Relaxed structures: I-4 Ni3P(101) on P42/mnm MgTa2O6(100)

2 cells of Ni3P(101) on 2 of MgTa2O6(100), with [010] along [001]; the film is strained by +3.7% and −4.4% in the plane and +0.5% along its normal. The learned potential PET-MAD placed the film on the substrate, for up to three pairs of terminations. DFT then relaxed up to 6 Å on each side of the interface, with the rest of the substrate held and the rest of the film rigid, and the same atoms of each slab alone.

The strained slab of I-4 Ni3P(101) alone (72 Ni and 24 P atoms), relaxed in r2SCAN+rVV10:
96
Lattice="0 9.1756 0 -9.4115 0 0 0 0 24" pbc="T T F"
Ni -7.146 2.541 6.473
Ni -2.44 7.129 6.474
Ni -2.933 4.482 6.849
Ni -7.638 9.069 6.848
P -5.789 0.991 6.95
P -1.083 5.579 6.95
Ni -2.075 0.278 7.521
Ni -9.311 1.405 7.456
Ni -6.781 4.865 7.521
Ni -4.607 5.994 7.455
P -2.799 2.421 7.576
Ni -4.953 3.083 7.601
P -7.504 7.008 7.576
Ni -0.247 7.671 7.601
P -8.303 3.299 8.036
P -3.598 7.887 8.036
Ni -1.039 3.617 8.084
Ni -5.745 8.206 8.084
Ni -4.208 0.903 8.533
Ni -8.914 5.49 8.533
Ni -6.881 1.579 8.766
Ni -2.176 6.167 8.766
P -0.561 0.131 9.081
P -5.267 4.72 9.081
Ni -3.257 4.04 9.293
Ni -7.963 8.628 9.293
Ni -2.101 1.792 9.673
Ni -6.807 6.38 9.673
Ni -9.089 2.174 9.822
Ni -4.383 6.762 9.822
Ni -7.237 3.957 9.938
Ni -2.532 8.545 9.938
Ni -5.22 2.571 10.213
Ni -0.515 7.159 10.213
Ni -0.996 4.389 10.417
Ni -5.701 8.977 10.417
P -3.887 0.97 10.809
P -8.592 5.557 10.809
Ni -0.293 0.267 11.332
Ni -7.338 1.308 11.284
Ni -4.998 4.855 11.332
Ni -2.633 5.897 11.284
P -1.016 2.501 11.588
Ni -3.11 3.133 11.551
P -5.722 7.089 11.588
Ni -7.816 7.721 11.55
P -6.419 3.197 11.954
Ni -8.594 3.597 11.986
P -1.713 7.785 11.954
Ni -3.888 8.185 11.986
Ni -2.37 0.888 12.476
Ni -7.075 5.476 12.476
Ni -4.995 1.578 12.585
Ni -0.29 6.166 12.585
P -8.146 0.181 12.983
P -3.44 4.768 12.983
Ni -1.408 4.096 13.169
Ni -6.114 8.684 13.169
Ni -0.279 1.801 13.59
Ni -4.984 6.389 13.59
Ni -7.25 2.148 13.696
Ni -2.545 6.736 13.696
Ni -5.38 3.945 13.773
Ni -0.674 8.533 13.773
Ni -3.354 2.574 14.08
Ni -8.06 7.161 14.08
Ni -8.566 4.361 14.302
Ni -3.86 8.949 14.302
P -2.031 0.943 14.73
P -6.737 5.531 14.73
Ni -7.819 0.253 15.144
Ni -5.491 1.278 15.148
Ni -3.113 4.841 15.144
Ni -0.785 5.866 15.148
P -8.618 2.477 15.494
Ni -1.313 3.131 15.513
P -3.912 7.065 15.494
Ni -6.019 7.719 15.513
P -4.574 3.208 15.815
P -9.28 7.796 15.815
Ni -6.74 3.569 15.86
Ni -2.034 8.156 15.86
Ni -0.484 0.827 16.282
Ni -5.19 5.415 16.282
Ni -3.126 1.561 16.43
Ni -7.832 6.149 16.43
Ni -8.935 4.113 16.904
Ni -4.229 8.7 16.904
P -6.229 0.2 17.023
P -1.523 4.788 17.023
Ni -7.732 1.728 17.258
Ni -3.026 6.315 17.258
Ni -3.378 3.821 17.43
Ni -8.084 8.409 17.43
Ni -5.294 2.101 17.488
Ni -0.588 6.689 17.488
